Relaxed surfaces of Ag16MoTa14HfO48 (R3)

Miller indices refer to the conventional cell with roughly a = 11.0 Å, c = 27.5 Å. A slab's termination, or an adsorbate's site, needn't be the most stable one. Unless it was free, the lattice is the bulk crystal's, which may come from another functional.

A (10-11) slab (32 Ag, 2 Hf, 2 Mo, 96 O and 28 Ta atoms), relaxed in r2SCAN with the first 100 atoms held:
160
Lattice="11.047 0 0 -5.5235 9.7244 0 0 0 34.7138" pbc="T T F"
Ag -0.021 3.3 11.75
O 2.424 3.24 11.821
Ag 5.523 3.291 11.762
O 7.967 3.288 11.754
O -0.319 8.131 11.771
Ag -2.762 8.16 11.777
Ag 2.747 8.152 11.754
O 5.131 8.212 11.811
O 3.991 0.919 12.01
O 9.519 1.001 12.047
O 1.194 5.774 12.054
O 6.745 5.793 12.116
Ta 2.78 4.922 12.847
Ta 5.523 0.047 12.888
Ta -0.008 0.061 12.885
Ta -2.801 4.934 12.881
O -1.173 3.927 13.811
O 4.309 3.987 13.765
O -3.983 8.827 13.766
O 1.539 8.824 13.768
Ag 2.752 1.635 14.007
O 5.819 1.621 14.034
Ag 8.275 1.647 14.039
Ag 0 6.52 14.017
O 3.066 6.47 14.042
Ag 5.494 6.534 14.026
O 0.317 1.659 14.068
O -2.415 6.468 14.051
O 1.491 4.108 14.332
O 7.107 4.101 14.301
O -1.22 9.006 14.289
O 4.299 9.025 14.307
Mo 0 3.296 15.136
Ta 5.522 3.268 15.145
Ta -2.765 8.132 15.146
Ta 2.764 8.132 15.147
O 9.55 2.33 15.999
O 3.943 2.373 15.999
O 1.221 7.146 16.005
O 6.748 7.18 16.023
Ag 0 0.03 16.27
O -0.318 4.774 16.251
O 5.231 4.846 16.285
Ag -2.759 4.879 16.298
Ag 2.78 4.867 16.264
O -3.098 9.707 16.272
Ag 0.014 9.72 16.273
O 2.441 9.703 16.289
O 1.18 2.51 16.517
O 6.74 2.489 16.538
O -1.539 7.337 16.54
O 3.978 7.362 16.548
Ta 2.764 1.627 17.395
Ta 8.29 1.631 17.408
Ta 0.021 6.513 17.43
Ta 5.523 6.488 17.404
O 4.283 0.697 18.176
O 9.846 0.678 18.276
O 1.516 5.478 18.268
O 7.051 5.548 18.306
Ag 0.02 3.21 18.542
Ag 5.523 3.203 18.544
O 8.632 3.241 18.499
O 0.39 8.015 18.518
Ag -2.758 8.087 18.502
O 3.072 3.191 18.56
Ag 2.788 8.104 18.551
O 5.845 8.057 18.551
O 1.542 0.853 18.809
O 7.157 0.92 18.818
O -1.229 5.736 18.805
O 4.288 5.714 18.784
Hf 5.523 0.013 19.651
Ta 2.762 4.837 19.667
Ta 8.287 4.836 19.664
Ta 5.524 9.699 19.661
O 6.759 3.882 20.55
O -1.611 8.709 20.516
O 1.237 3.888 20.564
O 3.997 8.733 20.561
O -0.319 1.544 20.809
Ag 2.747 1.565 20.792
O 5.131 1.625 20.848
Ag 8.285 1.573 20.815
Ag 0 6.428 20.8
O 2.444 6.426 20.792
Ag 5.503 6.437 20.788
O -3.099 6.378 20.859
O -1.533 4.056 21.048
O 3.996 4.138 21.085
O -4.329 8.912 21.092
O 1.221 8.931 21.154
Ta 0 3.185 21.926
Ta 5.516 3.198 21.923
Ta -2.744 8.06 21.885
Ta 2.723 8.072 21.919
O 1.539 2.237 22.806
O 7.064 2.24 22.804
O -1.215 7.124 22.803
O 4.351 7.064 22.849
O 5.096 3.338 7.036
O -0.209 3.385 6.989
O -2.764 8.415 6.994
Ta 0.059 3.281 8.698
Ta 5.545 3.361 8.708
Ta -2.592 8.312 8.71
Ag 1.023 9.418 8.919
O 1.446 2.086 9.217
O 6.88 2.095 9.155
O -1.289 7.027 9.21
Ag 5.195 9.19 9.191
O 5.998 5.142 9.292
Ag 2.787 5.119 9.368
O 3.437 0.244 9.466
O 8.853 0.244 9.515
Ag -2.701 4.957 9.465
O 0.502 4.964 9.45
O -4.254 7.781 9.545
O -1.542 2.881 9.63
O 4.03 2.947 9.773
O 1.533 7.432 9.811
Ta 8.255 1.599 10.626
Ta 0.092 6.616 10.631
Ta 2.722 1.654 10.664
Hf 5.587 6.545 10.756
O 3.901 5.613 11.375
O 1.278 0.68 11.501
O 6.754 0.725 11.509
O -1.545 5.577 11.522
O 0.239 4.747 23.011
O 5.902 4.734 23.028
Ag 8.268 4.871 23.001
O -2.666 9.601 23.024
O 3.116 9.627 23.061
O -3.913 7.107 23.248
Ag 0.206 0.052 23.27
O 4.472 2.382 23.412
O 1.753 7.092 23.378
O -1.075 2.286 23.452
Ag 2.766 4.822 23.584
Ta 8.287 1.62 24.029
Ta 2.948 1.593 24.132
Ta 0.036 6.634 24.094
Mo 5.551 6.593 24.168
O 7.979 3.321 25.101
O 5.422 8.143 25.072
O 4.653 5.446 25.174
O 2.473 2.975 25.288
O -0.092 7.948 25.29
Ag 5.475 3.341 25.492
O -0.807 5.379 25.464
O 3.416 0.451 25.558
O 7.663 0.704 25.561
Ag 0.796 4.044 25.619
Ag -2.801 8.131 25.646
Ag 5.55 0.493 25.699
O 7.198 6.177 25.686
Ag 3.617 8.944 25.732
Ta -2.573 4.873 26.093
O -2.553 4.513 27.793

A (01-12) slab (32 Ag, 2 Hf, 2 Mo, 96 O and 28 Ta atoms), relaxed in r2SCAN with the first 64 atoms held:
160
Lattice="11.047 0 0 0 11.1836 0 0 0 30.7486" pbc="T T F"
O 3.912 7.162 13.111
O 4.283 10.062 13.117
O 3.943 1.625 13.189
O 9.55 1.599 13.154
O 9.874 4.308 13.156
O 4.309 4.38 13.177
O 9.52 7.14 13.157
O 9.846 9.97 13.16
Ta 8.29 0.049 13.419
Ta 2.764 0.057 13.408
Ta 5.522 2.842 13.409
Mo 0 2.866 13.426
Ta 2.78 5.674 13.393
Ta 8.246 5.653 13.422
Ta 0.001 8.436 13.408
Hf 5.523 8.467 13.433
O 1.18 1.287 13.605
O 6.74 1.258 13.6
O 1.491 3.994 13.609
O 7.107 4.015 13.586
O 1.194 6.817 13.614
O 1.542 9.642 13.616
O 6.745 6.777 13.666
O 7.157 9.674 13.675
O 10.729 2.835 15.278
O 3.066 5.619 15.347
O 3.072 0.037 15.359
Ag 0.02 0.063 15.363
Ag 5.523 0.057 15.358
O 8.632 0.116 15.362
Ag 2.78 2.88 15.361
O 5.231 2.85 15.356
Ag 8.288 2.859 15.39
O 8.632 5.611 15.351
Ag 0 5.669 15.373
Ag 5.494 5.67 15.389
O 5.131 8.449 15.44
Ag 8.285 8.445 15.379
O 10.728 8.433 15.353
Ag 2.747 8.459 15.359
O 1.516 1.62 17.035
O 1.221 4.431 17.05
O 7.051 1.63 17.114
O 6.748 4.437 17.087
O 1.539 7.228 17.088
O 7.064 7.231 17.089
O 1.237 10.011 17.102
O 6.759 10.019 17.089
Ta 2.762 0.112 17.341
Ta 8.287 0.114 17.338
Ta 5.523 2.913 17.342
Ta 2.764 5.705 17.342
Ta 8.282 5.706 17.34
Ta 0 8.497 17.336
Ta 5.516 8.507 17.345
Ta 0.021 2.907 17.378
O 4.288 1.342 17.529
O 3.978 4.119 17.544
O 9.508 4.111 17.519
O 9.827 6.913 17.542
O 9.514 9.719 17.523
O 9.818 1.338 17.559
O 4.299 6.91 17.568
O 3.996 9.738 17.611
O 10.555 2.77 7.516
Ag 8.408 2.772 7.607
O 1.511 1.336 9.032
O 6.978 1.396 8.959
O 6.973 4.142 8.967
O 1.505 4.196 9.025
O 6.911 6.964 8.98
O 6.901 9.763 8.996
O 1.398 6.968 9.077
O 1.376 9.742 9.053
Ta 0.154 2.767 9.195
O 9.665 6.978 9.349
O 4.15 9.725 9.342
O 4.231 1.332 9.437
O 4.221 4.164 9.397
O 4.172 6.954 9.369
O 9.649 9.718 9.385
Ta 5.559 2.763 9.528
Ta 2.727 5.603 9.513
Ta 8.249 5.58 9.544
Ta 0.042 8.353 9.524
Ta 5.653 8.361 9.472
Ta 2.711 11.096 9.512
O 9.671 1.262 9.604
O 9.662 4.263 9.616
Ta 8.258 11.146 9.552
O 0.316 2.774 11.319
O 5.878 2.772 11.322
O 2.45 5.549 11.324
O 7.869 5.648 11.339
O 0.321 8.345 11.324
O 5.919 8.35 11.278
O 2.431 11.108 11.32
O 7.869 11.096 11.346
Ag 5.416 0.022 11.384
Ag 2.663 2.779 11.447
Ag 8.54 2.84 11.373
Ag 10.987 5.436 11.366
Ag 5.405 5.654 11.418
Ag 2.901 8.452 11.371
Ag 10.957 0.238 11.456
Ag 8.381 8.437 11.487
O 2.395 0.236 19.216
O 7.999 0.18 19.231
O 0.439 2.925 19.245
O 5.839 2.927 19.233
O 2.382 5.613 19.207
O 7.993 5.644 19.214
O 0.341 8.489 19.176
O 5.865 8.478 19.2
Ag 0.036 0.081 19.333
Ag 2.736 8.514 19.315
Ag 8.24 8.521 19.303
Ag 5.558 0.213 19.362
Ag 2.889 2.935 19.421
Ag 5.543 5.688 19.385
Ag 11.045 5.752 19.405
Ag 8.237 2.962 19.518
O 4.041 7.256 20.842
O 9.764 10.031 20.842
O 9.537 7.256 20.858
O 4.269 9.96 20.86
O 4.039 1.579 21.011
O 4.165 4.394 21.028
Hf 0.058 2.985 21.177
O 9.715 4.456 21.171
O 9.566 1.636 21.287
O 1.241 7.004 21.339
O 6.689 7.025 21.322
Ta 11.016 8.535 21.262
Mo 5.501 8.609 21.282
O 1.492 9.811 21.271
O 6.94 9.761 21.29
Ta 2.752 0.141 21.412
Ta 8.337 0.15 21.383
Ta 2.825 5.825 21.408
Ta 8.253 5.81 21.399
O 6.781 1.381 21.535
Ta 5.54 2.94 21.459
O 6.953 4.287 21.562
O 1.287 1.41 21.844
O 1.429 4.315 21.908
O 5.221 8.547 23.013
Ag 10.916 5.961 23.111
O 10.816 8.599 23.117
Ag 10.962 11.053 23.14
Ag 5.439 0.228 23.231
O 5.098 2.918 23.233
Ag 2.873 3.045 23.177
Ag 5.482 5.731 23.173
O 3.208 6.171 23.178
O 8.555 6.242 23.18
O 8.536 10.824 23.154
O 3.201 10.937 23.158
Ag 2.84 8.544 23.317
Ag 8.469 8.543 23.33
